Relaxed surfaces of Ta3Ag (C2/m)

Miller indices refer to the conventional cell with roughly a = 4.5 Å, b = 3.3 Å, c = 18.4 Å, beta = 91.1°. A slab's termination, or an adsorbate's site, needn't be the most stable one. Unless it was free, the lattice is the bulk crystal's, which may come from another functional.

A (001) slab (2 Ag and 6 Ta atoms), relaxed in RPBE:
8
Lattice="2.8812 0 0 0.9047 2.7355 0 0 0 31.352" pbc="T T F"
Ag 0.608 0.44 7.48
Ta 2.495 1.803 9.845
Ta 0.6 0.433 12.134
Ta 2.49 1.799 14.491
Ta 0.594 0.429 16.861
Ta 2.484 1.795 19.218
Ta 0.589 0.425 21.507
Ag 2.475 1.789 23.872

A (001) slab with O added as an adsorbate (12 Ag, 1 O and 36 Ta atoms), relaxed in RPBE with the first 24 atoms held:
49
Lattice="-3.9531 5.471 0 -6.6671 -2.7355 0 0 0 31.352" pbc="T T F"
Ag -6.059 -2.296 6.23
Ag -8.035 0.44 6.23
Ag -5.154 0.44 6.23
Ag -2.273 0.44 6.23
Ag -7.131 3.175 6.23
Ag -4.249 3.175 6.23
Ta -7.053 -0.933 8.595
Ta -4.172 -0.933 8.595
Ta -9.03 1.803 8.595
Ta -6.149 1.803 8.595
Ta -3.268 1.803 8.595
Ta -5.244 4.538 8.595
Ta -6.067 -2.302 10.884
Ta -8.044 0.433 10.884
Ta -5.163 0.433 10.884
Ta -2.281 0.433 10.884
Ta -7.139 3.169 10.884
Ta -4.258 3.169 10.884
Ta -7.058 -0.936 13.241
Ta -4.177 -0.936 13.241
Ta -9.035 1.799 13.241
Ta -6.154 1.799 13.241
Ta -3.272 1.799 13.241
Ta -5.249 4.535 13.241
Ta -6.07 -2.302 15.603
Ta -8.044 0.43 15.609
Ta -5.159 0.429 15.605
Ta -2.283 0.433 15.63
Ta -7.144 3.172 15.61
Ta -4.257 3.171 15.619
Ta -7.071 -0.953 17.941
Ta -6.157 1.799 17.917
Ta -4.194 -0.94 17.972
Ta -9.051 1.791 17.964
Ta -3.281 1.783 18.009
Ta -5.274 4.529 17.973
Ta -6.097 -2.277 20.228
Ta -8.162 0.281 20.249
Ta -5.232 0.487 20.266
Ta -7.16 3.075 20.285
Ta -4.277 3.242 20.265
Ta -2.284 0.325 20.385
O -6.768 1.357 21.335
Ag -4.379 -0.962 22.624
Ag -3.469 1.771 22.628
Ag -9.308 1.789 22.656
Ag -7.245 -1.294 22.767
Ag -5.509 4.027 22.792
Ag -5.875 1.163 24.008

A (001) slab (12 Ag and 36 Ta atoms), relaxed in RPBE with the first 24 atoms held:
48
Lattice="-3.9531 5.471 0 -6.6671 -2.7355 0 0 0 31.352" pbc="T T F"
Ag -6.059 -2.296 6.23
Ag -8.035 0.44 6.23
Ag -5.154 0.44 6.23
Ag -2.273 0.44 6.23
Ag -7.131 3.175 6.23
Ag -4.249 3.175 6.23
Ta -7.053 -0.933 8.595
Ta -4.172 -0.933 8.595
Ta -9.03 1.803 8.595
Ta -6.149 1.803 8.595
Ta -3.268 1.803 8.595
Ta -5.244 4.538 8.595
Ta -6.067 -2.302 10.884
Ta -8.044 0.433 10.884
Ta -5.163 0.433 10.884
Ta -2.281 0.433 10.884
Ta -7.139 3.169 10.884
Ta -4.258 3.169 10.884
Ta -7.058 -0.936 13.241
Ta -4.177 -0.936 13.241
Ta -9.035 1.799 13.241
Ta -6.154 1.799 13.241
Ta -3.272 1.799 13.241
Ta -5.249 4.535 13.241
Ta -6.061 -2.315 15.614
Ta -8.038 0.421 15.614
Ta -5.157 0.421 15.614
Ta -2.276 0.421 15.614
Ta -7.133 3.156 15.614
Ta -4.252 3.156 15.614
Ta -7.044 -0.959 17.969
Ta -4.163 -0.959 17.969
Ta -9.021 1.777 17.969
Ta -6.14 1.777 17.969
Ta -3.259 1.777 17.969
Ta -5.235 4.512 17.969
Ta -6.054 -2.333 20.257
Ta -8.03 0.404 20.254
Ta -5.149 0.403 20.258
Ta -2.268 0.403 20.255
Ta -7.125 3.138 20.255
Ta -4.244 3.138 20.258
Ag -7.057 -0.97 22.618
Ag -4.175 -0.981 22.618
Ag -9.031 1.753 22.62
Ag -6.149 1.767 22.62
Ag -3.272 1.755 22.62
Ag -5.244 4.5 22.619
